Relaxed structures: amorphous SiO2/HfO2 with an oxide layer of 50% Ga and 50% Ho

Each slab has the added oxide between SiO2 below and HfO2 above. Learned potentials melted, quenched and relaxed it. DFT then relaxed only its middle, for up to 12 steps.

A slab (Ga4Hf24Ho4O108Si24), relaxed in r2SCAN:
164
Lattice="10.5 0 0 0 10.5 0 0 0 30" pbc="T T F"
O 4.485 0.013 5.333
O 4.401 7.62 5.396
O 4.502 2.638 5.88
Si 3.951 9.093 5.932
O 2.312 8.982 5.973
O 3.802 5.15 6.075
Si 5.057 1.201 6.33
O 6.688 1.162 6.495
O 2.048 3.235 6.708
Si 3.596 3.694 6.724
Si 4.222 6.594 6.677
O 0.42 6.954 7.11
Si 1.615 8.083 7.183
O 10.227 4.294 7.333
O 8.996 0.065 7.382
O 5.656 6.439 7.419
O 4.698 9.013 7.396
O 8.428 6.353 7.609
O 2.917 7.122 7.591
Si 7.608 0.792 7.811
O 4.47 0.941 7.848
Si 0.862 3.185 7.808
Si 9.959 5.845 7.849
O 0.477 1.61 7.991
O 0.916 9.347 7.984
Si 10.395 0.1 8.245
O 4.059 3.789 8.271
Si 6.963 6.134 8.311
Si 5.059 10.08 8.544
O 6.933 4.547 8.602
O 8.03 2.126 8.683
O 6.671 10.283 8.71
O 1.39 3.783 9.235
O 6.892 7.338 9.357
O 10.282 5.73 9.497
Si 7.331 3.301 9.579
O 9.83 0.039 9.791
Si 4.434 3.77 9.797
O 4.502 9.665 9.986
O 5.821 2.954 10.169
Si 0.97 4.913 10.325
O 4.582 5.289 10.392
O 2.089 6.048 10.644
O 3.437 2.974 10.798
O 8.255 3.661 10.854
Si 7.445 7.534 10.852
O 8.766 8.455 10.906
Si 8.982 10.056 11.084
O 7.48 6.048 11.394
Si 3.542 6.156 11.37
Si 4.888 9.01 11.435
O 7.609 0.357 11.477
O 1.474 1.23 11.479
O 1.068 3.888 11.621
O 3.867 7.732 11.566
O 6.312 8.305 11.642
Si 2.132 2.668 11.811
Si 8.168 4.775 12.084
O 9.938 10.315 12.397
O 9.652 5.289 12.451
O 5.162 10.243 12.47
O 1.93 9.362 12.566
Si 1.06 0.198 12.67
Ho 4.902 3.411 12.703
O 3.663 5.349 12.757
Si 6.64 0.425 12.858
O 2.919 2.54 13.193
O 7.163 4.328 13.268
O 6.244 1.899 13.367
O 1.213 6.397 13.793
Ga 2.029 8.076 13.841
Si 10.081 6.08 13.85
O 7.603 10.335 14.032
O 0.771 0.926 14.098
O 9.089 7.298 14.139
Ga 9.403 0.531 14.289
O 3.603 7.381 14.589
O 8.834 2.239 14.786
O 4.532 3.741 14.773
Hf 3.078 5.251 14.845
O 9.788 4.989 14.981
Hf 6.931 3.436 15.226
O 4.057 10.455 15.172
O 1.515 8.961 15.307
O 1.75 3.91 15.427
Ho 3.168 1.911 15.673
Ho 7.685 6.898 15.814
O 9.509 9.88 15.845
O 6.184 5.285 15.917
O 6.323 8.606 15.947
Hf 4.333 8.742 15.914
Hf 10.212 3.336 15.998
Ho 7.368 0.079 16.396
O 6.231 1.983 16.436
Si 0.355 9.056 16.378
O 8.253 3.957 16.65
O 3.215 5.677 16.831
O 10.43 7.62 16.953
O 1.196 2.26 17.197
O 8.915 1.669 17.403
O 4.037 3.276 17.396
Ga 5.028 5.01 17.479
O 0.047 4.59 17.623
O 1.004 9.978 17.561
O 3.781 0.804 17.65
O 3.471 8.482 17.718
O 8.101 6.957 17.911
Hf 2.107 4.153 18.019
O 5.284 6.738 18.324
Hf 5.327 1.844 18.37
O 6.502 10.485 18.368
Hf 10.388 0.954 18.462
Hf 10.026 6.421 18.507
Hf 8.313 3.413 18.645
O 6.427 4.36 18.639
Hf 2.784 10.041 18.84
Hf 3.317 6.987 19.191
O 3.771 4.969 19.29
O 1.398 5.918 19.263
Hf 6.886 6.356 19.439
O 7.141 2.102 19.638
O 8.78 5.156 19.6
O 9.39 10.096 19.622
O 9.935 2.522 19.665
O 2.035 3.272 19.789
Ga 7.535 10.012 19.844
O 1.9 8.435 19.851
O 1.414 0.576 19.979
O 4.693 2.446 20.209
O 7.316 8.225 20.333
O 4.131 10.356 20.26
O 9.938 7.388 20.47
O 4.247 7.409 20.867
Hf 0.838 2.317 21.134
Hf 3.584 3.981 21.075
Hf 0.451 9.263 21.251
Hf 6.266 2.297 21.518
Hf 0.564 5.878 21.457
O 6.926 5.982 21.47
O 7.093 0.206 21.578
O 2.548 5.576 21.723
Hf 3.452 0.485 21.957
O 0.141 3.91 22.004
Hf 8.314 7.528 22.039
O 0.1 0.742 22.1
O 2.699 2.413 22.13
O 5.333 4.037 22.232
O 8.121 2.617 22.295
O 2.166 9.54 22.261
O 1.08 7.451 22.509
Hf 3.171 7.609 22.513
O 9.377 5.95 22.745
O 9.256 9.208 22.656
O 5.168 1.228 22.781
Hf 8.89 0.866 23.216
O 4.288 9.342 23.213
Hf 6.207 9.793 23.195
Hf 5.975 5.75 23.255
Hf 9.014 3.993 23.43
O 6.773 7.821 23.365
O 4.221 6.482 23.757
O 7.36 4.752 24.229
O 9.612 2.337 24.334
O 7.447 0.174 24.385

A slab (Ga4Hf24Ho4O108Si24), relaxed in r2SCAN:
164
Lattice="10.5 0 0 0 10.5 0 0 0 29" pbc="T T F"
O 0.985 2.749 5.314
O 1.237 5.369 5.44
O 4.037 5.784 5.511
O 2.121 0.061 5.687
O 10.129 0.573 5.688
O 2.299 7.861 5.665
O 9.185 4.072 5.896
Si 1.067 1.28 6.023
Si 0.334 4.105 6.011
O 6.572 4.59 5.999
Si 2.515 6.272 5.988
O 8.583 8.67 5.993
O 7.373 2.01 6.075
O 6.233 7.219 6.059
Si 5.492 5.781 6.325
Si 7.741 3.559 6.527
O 6.373 9.893 6.532
Si 1.964 9.177 6.562
Si 9.562 9.841 6.601
Si 7.108 8.425 6.692
Si 7.122 0.737 7.09
O 0.416 9.106 7.112
O 8.574 0.166 7.618
O 1.441 1.63 7.591
O 0.587 4.054 7.611
O 2.531 6.176 7.606
O 5.068 5.57 7.885
O 2.905 9.26 7.888
O 7.752 3.458 8.183
O 3.155 3.699 8.156
O 6.284 1.317 8.347
Si 1.657 3.068 8.328
O 7.347 8.009 8.251
Si 3.575 5.255 8.44
Si 6.896 2.541 9.244
O 9.6 8.871 9.497
Si 3.168 9.151 9.47
Si 8.095 8.309 9.677
O 1.276 2.98 9.862
O 5.893 3.514 10.05
O 3.222 5.458 10.015
O 4.128 7.837 9.967
O 1.687 8.924 10.121
O 4.015 10.29 10.162
O 0.116 0.628 10.366
O 7.745 1.719 10.363
O 8.209 6.914 10.469
Si 0.235 9.496 10.457
O 7.287 9.465 10.582
Si 0.864 1.938 10.987
Si 3.961 6.52 10.983
O 5.419 5.853 11.253
Si 7.481 0.479 11.365
Si 6.049 4.358 11.454
O 2.21 1.28 11.603
O 7.626 4.663 11.707
Ho 5.004 9.251 11.746
O 10.114 5.482 11.801
Si 8.556 5.996 11.772
O 10.404 9.041 12.012
O 0.097 2.83 12.106
O 6.156 0.492 12.264
O 8.786 0.516 12.316
O 3.469 7.17 12.355
O 5.301 3.55 12.615
Si 0.172 4.322 12.816
Si 2.389 0.626 13.045
O 8.243 6.937 13.056
O 3.3 9.815 13.134
Si 9.861 10.122 13.093
O 1.681 4.505 13.439
O 0.829 0.35 13.617
O 5.976 8.199 13.648
O 3.071 1.798 13.939
Ga 4.985 2.378 13.909
O 9.642 4.419 14.05
Si 7.097 7.088 14.204
Ho 3.183 7.925 14.444
O 6.556 5.596 14.495
O 9.227 9.827 14.524
Ga 2.36 3.371 14.69
O 5.706 1.271 15.016
Ho 6.331 9.836 15.168
O 4.14 3.6 15.298
Ga 9.697 3.417 15.482
Ga 5.303 5.066 15.649
O 7.66 7.813 15.56
O 0.937 2.612 15.684
Ho 0.213 0.034 15.842
O 8.284 2.361 15.772
O 4.181 6.491 15.79
O 1.431 8.668 15.837
O 4.347 9.08 15.842
O 6.018 4.082 17.166
O 9.655 9.219 17.341
O 6.44 9.299 17.341
O 9.812 3.926 17.357
Hf 4.599 7.859 17.387
O 2.72 1.42 17.494
O 2.682 4.021 17.512
O 9.721 6.639 17.453
O 6.272 6.69 17.548
O 9.924 1.321 17.558
Hf 0.847 7.87 17.613
Hf 7.997 7.909 17.641
O 6.169 1.534 17.684
Hf 7.906 2.617 17.676
Hf 4.418 2.768 17.733
O 2.688 7.037 17.746
Hf 1.044 2.772 17.903
O 4.351 9.435 18.82
O 1.148 9.477 18.828
Hf 6.228 0.009 18.995
Hf 6.194 5.325 19.028
Hf 9.694 5.313 19.007
Hf 2.726 5.433 19.04
Hf 2.787 0.176 19.083
O 7.913 4.152 19.053
Hf 9.697 10.492 19.054
O 4.494 4.123 19.225
O 7.99 9.355 19.249
O 0.941 4.206 19.318
O 8.058 1.379 19.411
O 8.008 6.668 19.447
O 1.027 1.457 19.533
O 4.438 1.458 19.491
O 4.516 6.647 19.474
O 0.888 6.703 19.474
O 2.728 0.273 21.143
O 6.237 0.277 21.141
O 9.738 0.276 21.137
O 2.726 5.525 21.145
O 6.235 5.53 21.141
O 9.732 5.529 21.148
O 2.731 2.797 21.343
O 6.233 2.801 21.333
O 9.732 2.804 21.335
O 2.741 8.05 21.34
O 6.24 8.053 21.332
O 9.743 8.051 21.34
Hf 0.979 1.683 21.626
Hf 4.483 1.686 21.629
Hf 7.985 1.685 21.622
Hf 0.989 6.934 21.634
Hf 4.489 6.937 21.627
Hf 7.989 6.936 21.628
Hf 2.731 4.269 22.729
Hf 6.234 4.271 22.723
Hf 9.732 4.269 22.728
Hf 2.741 9.519 22.729
Hf 6.242 9.519 22.724
Hf 9.742 9.522 22.724
O 0.984 0.308 23.098
O 4.486 0.31 23.097
O 7.994 0.31 23.092
O 0.983 5.558 23.105
O 4.482 5.561 23.095
O 7.98 5.562 23.1
O 0.978 3.117 23.155
O 4.486 3.121 23.154
O 7.981 3.12 23.151
O 0.994 8.366 23.161
O 4.496 8.369 23.155
O 7.989 8.37 23.153

A slab (Ga4Hf24Ho4O108Si24), relaxed in r2SCAN:
164
Lattice="10.5 0 0 0 10.5 0 0 0 29" pbc="T T F"
O 5.09 1.649 5.338
O 3.092 10.142 5.321
O 2.459 2.173 5.354
O 7.808 2.2 5.603
O 2.63 7.328 5.627
Si 3.602 1.123 5.823
O 10.441 2.784 5.918
O 6.095 4.151 5.864
O 2.141 4.635 6.011
O 9.418 0.23 6.081
Si 6.279 2.517 6.055
O 0.182 6.115 6.073
Si 3.26 8.761 6.171
Si 1.507 3.139 6.25
Si 9.194 1.832 6.379
Si 1.749 6.162 6.403
O 4.846 8.746 6.394
O 8.343 5.433 6.51
O 9.32 8.074 6.638
O 6.265 6.781 6.81
Si 6.777 5.261 6.855
O 7.219 9.412 6.933
Si 9.443 6.507 7.009
Si 8.832 9.543 7.034
Si 6.088 8.315 7.3
O 3.617 1.126 7.454
O 2.619 8.9 7.648
O 6.202 2.205 7.653
O 1.699 2.822 7.845
O 8.988 1.961 8.004
O 1.749 6.509 8.011
O 6.53 4.688 8.355
Si 3.077 2.262 8.481
O 9.324 9.931 8.533
O 4.138 3.494 8.581
O 9.465 6.393 8.641
Si 5.746 3.326 8.732
Si 2.61 7.685 8.723
O 5.972 8.357 8.933
O 3.969 6.852 9.037
Si 9.191 0.88 9.193
O 2.648 1.559 9.866
O 7.79 0.684 9.982
Si 5.081 7.584 10.041
O 1.872 8.202 10.048
O 6.217 2.898 10.19
Si 9.487 5.867 10.167
O 10.385 1.209 10.271
O 9.157 4.255 10.397
O 5.702 6.336 10.844
Si 1.437 1.443 10.924
Si 6.845 1.606 10.897
O 0.381 6.219 10.879
O 8.27 6.637 10.924
O 4.75 8.74 11.18
Si 0.971 7.687 11.346
O 5.576 0.788 11.405
Si 7.005 6.098 11.75
O 10.22 8.664 11.654
O 1.391 2.846 11.753
Si 8.571 3.703 11.826
O 1.555 0.197 11.912
O 8.021 2.151 11.919
O 7.248 4.552 12.17
Si 5.372 9.878 12.194
Ho 9.69 10.457 12.547
O 1.934 7.618 12.629
O 6.859 9.523 12.732
O 9.727 3.823 12.924
Si 0.664 3.071 13.199
O 6.825 6.788 13.183
O 4.398 10.221 13.468
Ho 2.238 9.469 13.569
O 0.313 1.573 13.727
O 8.509 0.409 14.434
O 1.336 3.93 14.353
O 0.218 9.576 14.536
Ga 7.183 9.669 14.521
Si 7.522 6.525 14.611
O 9.056 5.951 14.729
O 7.841 8.055 15.116
O 4.897 2.717 15.373
Hf 4.485 0.765 15.517
Hf 10.037 0.995 15.603
O 6.493 5.722 15.575
O 2.737 10.158 15.626
Hf 10.433 4.657 15.681
Ho 10.081 7.901 15.737
O 9.648 2.849 15.875
O 1.107 6.351 15.93
O 6.099 10.184 15.868
Ga 5.236 4.36 16.062
O 3.916 5.129 17.147
O 9.065 0.368 17.265
O 9.224 5.144 17.312
O 3.858 0.877 17.41
O 1.062 1.184 17.499
O 3.373 8.055 17.533
O 8.732 8.126 17.546
O 1.177 4.316 17.561
O 0.834 8.341 17.551
O 6.291 4.238 17.673
Hf 2.222 6.38 17.658
Hf 2.332 9.838 17.728
O 6.127 8.133 17.779
O 6.507 1.171 17.936
Ho 7.402 6.323 17.856
Hf 7.36 9.757 17.97
Ga 1.932 2.74 18.192
Ga 7.227 2.792 18.333
O 8.898 2.824 18.959
O 3.558 2.875 19.01
Hf 10.02 0.958 19.1
Hf 10.06 4.674 19.079
Hf 4.831 1.065 19.184
Hf 4.703 4.643 19.157
Hf 4.684 8.033 19.165
Hf 9.985 8.086 19.168
O 3.57 9.847 19.346
O 0.893 6.348 19.356
O 3.501 6.262 19.38
O 8.876 6.332 19.516
O 8.761 9.828 19.502
O 0.863 9.913 19.539
O 6.027 6.239 19.603
O 6.064 9.836 19.636
O 0.771 2.764 19.655
O 5.985 2.865 19.747
O 4.906 1.078 21.292
O 10.157 1.083 21.281
O 4.902 4.572 21.294
O 10.152 4.578 21.281
O 4.903 8.069 21.294
O 10.154 8.08 21.282
O 2.186 1.077 21.476
O 7.434 1.075 21.486
O 2.182 4.582 21.479
O 7.429 4.573 21.494
O 2.184 8.08 21.478
O 7.432 8.075 21.489
Hf 1.068 2.829 21.76
Hf 6.318 2.823 21.781
Hf 1.067 6.33 21.762
Hf 6.317 6.324 21.78
Hf 1.069 9.83 21.762
Hf 6.321 9.825 21.776
Hf 3.652 1.076 22.873
Hf 8.91 1.076 22.871
Hf 3.651 4.577 22.875
Hf 8.909 4.574 22.873
Hf 3.651 8.076 22.875
Hf 8.908 8.076 22.872
O 10.205 2.829 23.238
O 10.204 6.327 23.239
O 4.947 9.825 23.244
O 10.203 9.831 23.237
O 2.505 2.828 23.289
O 4.947 2.823 23.253
O 7.762 2.823 23.306
O 2.505 6.33 23.294
O 4.948 6.321 23.253
O 7.763 6.327 23.302
O 2.504 9.828 23.297
O 7.761 9.827 23.303

A slab (Ga4Hf24Ho4O108Si24), relaxed in r2SCAN:
164
Lattice="10.5 0 0 0 10.5 0 0 0 29" pbc="T T F"
O 4.387 8.602 5.32
O 2.157 7.042 5.46
O 7.006 9.18 5.485
O 1.742 9.541 5.538
O 4.971 0.527 5.731
O 9.665 8.575 5.748
Si 2.89 8.423 5.896
Si 5.517 9.542 6.037
O 10.315 5.756 6.14
O 5.868 2.868 6.175
O 2.182 4.626 6.2
O 7.888 6.806 6.244
O 10.125 0.453 6.268
O 8.047 4.34 6.345
Si 8.16 8.385 6.319
Si 1.388 6 6.438
Si 0.329 9.527 6.358
O 3.144 2.26 6.483
Si 4.702 1.822 6.642
O 0.4 2.81 6.659
Si 8.85 5.644 6.809
Si 1.938 3.24 6.963
Si 7.188 3.207 7.067
Si 9.874 1.693 7.24
O 8.286 2.009 7.222
O 3.113 8.473 7.513
O 5.635 9.435 7.65
O 8.072 8.752 7.913
O 0.643 9.047 7.896
O 1.496 6.551 7.969
O 4.987 1.571 8.234
O 8.966 5.626 8.432
Si 1.843 8.073 8.437
O 1.97 3.516 8.548
O 6.578 3.609 8.536
O 10.328 1.296 8.725
Si 6.776 9.222 8.777
Si 5.469 2.703 9.288
O 7.231 0.001 9.656
O 4.196 3.561 9.804
O 6.137 8.145 9.789
Si 2.602 3.152 9.965
O 1.972 8.034 10.042
Si 0.597 1.286 10.139
O 2.216 1.562 10.117
Si 9.137 5.748 10.06
O 5.968 2.032 10.624
O 8.161 6.868 10.632
O 8.716 4.326 10.727
O 0.123 6.197 10.694
O 0.104 2.643 10.856
O 0.172 10.439 10.885
Si 6.985 0.869 11.001
Si 6.596 7.133 10.976
O 2.248 4.182 11.137
O 5.719 5.826 11.051
Si 1.223 7.283 11.28
O 8.313 1.672 11.425
Si 9.186 3.006 11.536
Ho 4.178 4.775 11.969
O 6.423 0.016 12.241
O 2.237 6.549 12.347
O 0.609 8.401 12.31
O 8.669 9.279 12.293
Si 10.2 9.784 12.294
O 6.495 7.886 12.426
O 4.374 2.74 12.607
Si 7.181 9.257 12.935
Ho 0.982 4.516 12.985
O 9.585 3.314 13.056
O 1.731 2.303 13.347
O 10.406 0.244 13.528
Si 3.262 2.65 13.732
O 3.079 4.351 13.991
O 0.186 6.314 14.13
Ga 1.596 7.431 14.148
O 7.093 9.382 14.541
Hf 10.406 1.954 14.577
O 2.292 8.996 14.772
O 8.168 5.204 14.875
O 3.629 1.937 15.151
O 0.62 3.915 15.169
Ga 9.878 5.283 15.491
Ga 2.661 0.215 15.563
O 8.746 1.836 15.601
O 2.633 6.595 15.566
O 5.507 7.488 15.693
O 4.397 9.967 15.756
Ga 3.744 8.201 15.918
Si 6.752 8.569 15.903
O 1.066 1.081 15.999
O 5.072 4.496 16.021
Hf 3.148 4.606 16.088
Hf 6.761 5.577 16.151
O 7.973 7.522 16.198
Ho 4.975 1.173 17.049
O 6.599 9.514 17.239
O 7.903 4.292 17.286
O 10.292 5.908 17.278
Hf 8.508 2.277 17.478
O 2.737 3.177 17.532
O 2.934 0.534 17.605
O 2.971 8.371 17.65
O 10.366 3.199 17.699
O 3.178 5.672 17.868
O 10.35 8.326 17.868
Hf 1.242 1.704 18.024
O 6.623 2.12 17.953
O 6.676 6.383 18.101
Hf 1.51 6.991 18.104
Hf 8.646 7.061 18.12
O 9.719 0.725 18.274
O 4.954 0.217 19.129
Ho 6.739 4.316 19.188
Hf 3.148 9.679 19.215
Hf 2.986 4.247 19.297
Hf 10.123 4.384 19.316
Hf 6.312 9.319 19.279
Hf 10.264 9.653 19.332
O 1.434 0.299 19.532
O 1.3 5.595 19.532
O 8.726 5.767 19.588
O 8.336 8.603 19.583
O 8.53 3.064 19.745
O 4.764 3.465 19.719
O 1.389 2.995 19.776
O 4.815 8.23 19.776
O 1.49 8.277 19.766
O 3.134 4.258 21.43
O 6.636 4.254 21.429
O 10.133 4.257 21.429
O 3.141 9.503 21.425
O 6.635 9.506 21.428
O 10.142 9.508 21.425
O 3.137 1.729 21.616
O 6.632 1.729 21.62
O 10.134 1.732 21.623
O 3.135 6.978 21.626
O 6.639 6.976 21.617
O 10.131 6.98 21.623
Hf 1.385 2.847 21.909
Hf 4.884 2.849 21.911
Hf 8.383 2.846 21.911
Hf 1.384 8.094 21.908
Hf 4.888 8.095 21.91
Hf 8.384 8.096 21.908
Hf 3.137 0.259 23.007
Hf 6.634 0.261 23.011
Hf 10.136 0.259 23.009
Hf 3.132 5.508 23.016
Hf 6.635 5.51 23.013
Hf 10.13 5.509 23.014
O 1.389 1.405 23.432
O 4.883 1.41 23.439
O 8.383 1.409 23.438
O 1.382 4.213 23.385
O 4.882 4.216 23.386
O 8.383 4.216 23.384
O 1.379 6.655 23.438
O 4.888 6.658 23.437
O 8.381 6.661 23.444
O 1.389 9.463 23.38
O 4.888 9.466 23.382
O 8.389 9.469 23.377

A slab (Ga4Hf24Ho4O108Si24), relaxed in r2SCAN:
164
Lattice="10.5 0 0 0 10.5 0 0 0 29" pbc="T T F"
O 1.002 2.716 5.332
O 2.104 0.169 5.394
O 9.487 4.816 5.449
O 2.278 7.878 5.353
O 1.642 5.239 5.46
O 3.65 2.209 5.597
O 10.461 9.365 5.656
Si 2.14 1.703 5.946
Si 0.465 4.179 5.874
Si 1.547 9.244 5.935
O 4.192 6.049 6.039
O 9.032 7.354 6.039
O 7.857 9.764 6.002
O 6.905 5.936 6.097
Si 2.596 6.413 6.058
O 5.622 3.816 6.196
Si 8.516 5.862 6.31
O 6.033 1.217 6.368
Si 4.952 2.414 6.544
Si 9.152 8.893 6.468
Si 5.515 5.344 6.711
Si 6.982 0.121 7.071
O 0.287 3.91 7.464
O 1.738 9.137 7.539
O 2.01 1.713 7.582
O 2.138 6.531 7.613
O 8.753 5.523 7.874
O 6.092 9.52 7.9
O 8.085 0.843 8.054
O 4.447 2.524 8.095
O 9.304 9.105 8.103
O 5.449 5.414 8.347
Si 2.284 7.912 8.435
O 3.814 0.083 8.462
Si 3.244 1.565 8.624
Si 9.769 4.477 8.564
O 3.886 8.082 8.684
Si 4.805 9.402 8.871
Si 8.955 10.399 9.06
O 8.876 3.324 9.263
O 0.161 5.217 9.654
O 10.245 0.614 9.793
Si 5.411 5.167 9.943
O 1.662 7.78 9.935
O 2.889 1.768 10.159
O 3.961 4.493 10.319
O 7.976 10.098 10.331
O 6.72 4.339 10.391
O 5.223 9.666 10.378
Si 8.082 3.526 10.668
O 5.51 6.482 10.909
O 7.536 2.121 11.221
Si 0.061 5.131 11.257
Si 0.05 0.296 11.388
Si 1.041 7.876 11.453
O 0.171 9.216 11.466
Si 7.788 0.581 11.632
O 9.21 4.272 11.623
Si 3.118 4.426 11.718
O 1.493 4.49 11.71
Si 2.867 1.532 11.755
O 0.012 6.652 11.764
O 1.318 1.097 12.021
Si 5.107 9.825 11.954
O 3.86 0.352 12.35
O 9.265 0.631 12.335
O 6.488 0.041 12.437
O 3.385 2.944 12.361
Si 4.99 6.7 12.437
O 4.862 8.343 12.533
O 3.685 5.676 12.602
O 2.054 7.98 12.688
O 5.84 6.383 13.768
O 7.279 8.797 14.558
Hf 2.093 8.237 14.678
O 8.329 1.501 14.86
O 2.268 2.34 14.896
Ga 5.697 8.037 14.978
O 3.949 8.612 14.969
O 1.618 10.116 15
O 8.099 4.739 15.097
Ho 3.532 0.694 15.292
Ho 0.196 1.407 15.346
Ga 6.402 5.237 15.354
O 1.428 6.583 15.544
Ga 7.881 3.055 15.73
Ho 2.046 4.351 15.73
Hf 7.603 10.279 15.741
O 5.915 3.438 15.809
O 5.563 0.05 15.858
O 0.093 3.443 16.024
O 5.813 6.733 16.269
O 9.615 10.186 16.334
O 3.674 4.482 17.216
O 3.736 1.32 17.402
O 8.565 2.526 17.422
O 7.094 9.284 17.498
Ho 0.368 6.748 17.599
O 1.653 8.648 17.641
O 0.89 1.426 17.717
Hf 5.171 3.247 17.823
O 1.324 4.83 17.758
O 6.341 1.551 17.852
O 6.247 4.981 17.985
O 4.55 8.417 17.982
Hf 5.24 10.332 18.003
Hf 10.334 3.423 18.098
O 9.295 5.286 18.134
Ga 5.407 6.718 18.113
Hf 0.092 9.989 18.095
O 9.561 8.205 18.461
Hf 2.518 1.451 19.185
Hf 2.71 4.856 19.219
O 9.039 0.059 19.269
Hf 7.808 1.675 19.25
Hf 7.766 4.896 19.303
O 3.949 6.465 19.284
Hf 2.875 8.383 19.26
Hf 7.869 8.779 19.263
O 3.8 3.108 19.395
O 3.753 10.306 19.448
O 6.849 6.924 19.525
O 1.43 6.758 19.633
O 1.266 3.213 19.703
O 6.47 3.266 19.725
O 9.04 3.254 19.722
O 1.29 10.253 19.756
O 6.487 10.31 19.753
O 2.459 1.535 21.38
O 7.706 1.531 21.368
O 2.462 5.033 21.386
O 7.709 5.038 21.37
O 2.459 8.528 21.379
O 7.708 8.53 21.374
O 5.18 1.524 21.568
O 10.435 1.534 21.569
O 5.185 5.027 21.577
O 10.436 5.03 21.574
O 5.183 8.524 21.574
O 10.434 8.531 21.568
Hf 1.053 3.282 21.868
Hf 6.296 3.275 21.852
Hf 1.054 6.781 21.865
Hf 6.302 6.777 21.862
Hf 1.051 10.281 21.859
Hf 6.297 10.276 21.857
Hf 3.715 1.523 22.964
Hf 8.962 1.53 22.953
Hf 3.718 5.024 22.97
Hf 8.963 5.03 22.956
Hf 3.715 8.522 22.965
Hf 8.966 8.531 22.956
O 2.423 3.275 23.343
O 7.671 3.283 23.319
O 2.423 6.782 23.341
O 7.673 6.782 23.335
O 2.424 10.28 23.331
O 7.671 10.286 23.326
O 4.867 3.27 23.387
O 10.111 3.279 23.389
O 4.867 6.772 23.392
O 10.113 6.782 23.383
O 4.866 10.273 23.39
O 10.112 10.281 23.382

A slab (Ga4Hf24Ho4O108Si24), relaxed in r2SCAN:
164
Lattice="10.5 0 0 0 10.5 0 0 0 29" pbc="T T F"
O 3.56 4.599 5.289
O 1.228 3.155 5.491
O 6.222 5.467 5.543
O 5.62 2.829 5.615
O 1.014 5.761 5.641
O 0.452 0.403 5.886
Si 5.069 4.354 5.935
Si 2.032 4.522 5.94
O 6.392 0.08 6
O 8.871 6.285 5.956
O 6.923 8.059 6.064
O 0.21 8.219 6.146
Si 7.275 6.494 6.298
Si 10.4 6.647 6.443
Si 0.953 1.858 6.452
Si 6.131 1.59 6.567
Si 10.399 9.663 6.819
Si 7.186 9.444 6.879
O 8.786 9.761 6.989
O 2.431 1.623 7.062
O 7.603 1.926 7.126
O 10.278 2.245 7.507
O 4.848 4.446 7.542
O 2.263 4.556 7.552
O 5.017 1.381 7.72
O 8.531 4.134 7.882
O 7.056 6.276 7.889
Si 8.781 2.547 8.014
O 0.083 6.417 8.053
Si 3.51 1.493 8.254
O 0.661 9.747 8.264
O 6.623 9.384 8.414
Si 3.548 4.322 8.511
Si 7.683 5.137 8.82
O 3.064 0.186 9.063
O 3.448 2.837 9.159
Si 1.474 0.076 9.392
Si 10.398 5.758 9.506
O 8.639 1.991 9.565
O 0.463 4.237 9.554
O 1.024 1.607 9.689
O 3.851 5.319 9.726
O 6.462 4.709 9.842
O 8.81 5.726 9.834
Si 6.632 9.437 10.043
O 0.702 6.76 10.444
O 6.435 0.503 10.514
Si 0.898 3.018 10.531
Si 5.165 5.208 10.702
O 1.277 9.693 10.678
O 7.599 8.63 10.969
O 4.999 9.215 11.015
Si 8.957 1.767 11.17
O 2.17 3.456 11.34
O 5.238 6.691 11.354
O 9.475 0.236 11.612
O 10.186 2.734 11.554
O 2.72 7.619 11.779
Si 5.54 0.231 11.877
O 4.897 4.195 11.943
Si 1.13 7.177 11.932
Si 4.302 7.913 11.853
O 4.196 1.071 12.044
Ga 3.651 2.823 12.043
Si 0.425 10.007 12.013
O 7.792 2.218 12.203
O 0.155 8.447 12.434
O 1.415 0.395 12.883
O 0.762 5.983 12.918
Ho 8.155 8.975 13.234
O 6.447 10.489 13.163
O 8.726 4.389 13.388
O 4.635 8.386 13.355
Si 7.858 3.074 13.609
O 3.329 2.858 13.854
Hf 2.633 0.977 14.316
O 6.395 3.123 14.288
O 8.535 7.112 14.252
Ho 4.703 4.471 14.389
Hf 9.901 5.677 14.369
O 9.74 9.986 14.367
O 3.333 6.44 14.51
O 8.619 2.219 14.845
O 5.804 6.494 14.778
Si 4.539 7.535 14.755
Ga 10.061 1.112 15.127
O 1.115 2.066 15.116
O 4.372 0.611 15.244
O 0.574 7.369 15.291
O 7.122 9.02 15.394
Ho 6.517 0.639 15.555
O 0.919 4.845 15.581
O 1.935 10.015 15.681
Ga 2.012 6.359 15.78
Hf 7.436 7.1 16.029
O 4.279 8.474 16.006
O 8.489 5.158 16.051
O 3.631 4.298 16.259
Hf 0.12 9.028 16.288
Ga 8.627 3.458 16.643
Hf 1.688 3.346 16.662
O 9.754 0.369 16.798
Hf 3.633 10.163 16.987
O 9.018 7.807 17.139
O 7.544 2.149 17.32
O 2.604 1.515 17.409
O 10.246 2.969 17.42
O 2.654 6.525 17.48
O 5.879 6.549 17.474
O 5.553 0.382 17.558
Hf 4.333 5.236 17.967
O 0.987 8.744 18.056
O 5.421 3.732 18.511
O 2.39 3.947 18.534
Hf 9.37 1.129 18.665
O 3.75 9.07 18.712
Hf 5.99 1.915 18.894
Hf 2.319 7.662 19.134
O 9.033 9.751 19.071
Hf 9.418 7.856 19.204
Ho 5.766 7.993 19.172
Hf 2.426 2.172 19.341
O 4.137 6.526 19.641
O 0.646 1.308 19.659
O 4.188 1.362 19.742
O 0.592 6.766 19.747
O 7.691 7.006 19.651
O 7.681 1.399 19.759
O 2.402 2.629 21.385
O 5.905 2.633 21.382
O 9.396 2.636 21.386
O 2.418 7.879 21.378
O 5.911 7.882 21.378
O 9.404 7.883 21.384
O 2.407 0.103 21.574
O 5.911 0.107 21.573
O 9.409 0.106 21.576
O 2.41 5.351 21.577
O 5.91 5.354 21.58
O 9.41 5.357 21.587
Hf 0.658 1.219 21.867
Hf 4.159 1.221 21.862
Hf 7.658 1.225 21.865
Hf 0.663 6.467 21.867
Hf 4.162 6.47 21.864
Hf 7.659 6.473 21.87
Hf 2.408 3.883 22.97
Hf 5.907 3.883 22.97
Hf 9.406 3.884 22.974
Hf 2.413 9.132 22.962
Hf 5.911 9.135 22.962
Hf 9.41 9.136 22.967
O 0.652 2.587 23.34
O 4.157 2.59 23.337
O 7.651 2.591 23.343
O 0.667 7.838 23.334
O 4.166 7.84 23.335
O 7.656 7.842 23.342
O 0.662 5.029 23.4
O 4.156 5.033 23.395
O 7.657 5.034 23.399
O 0.66 10.278 23.393
O 4.16 10.282 23.387
O 7.662 10.285 23.39
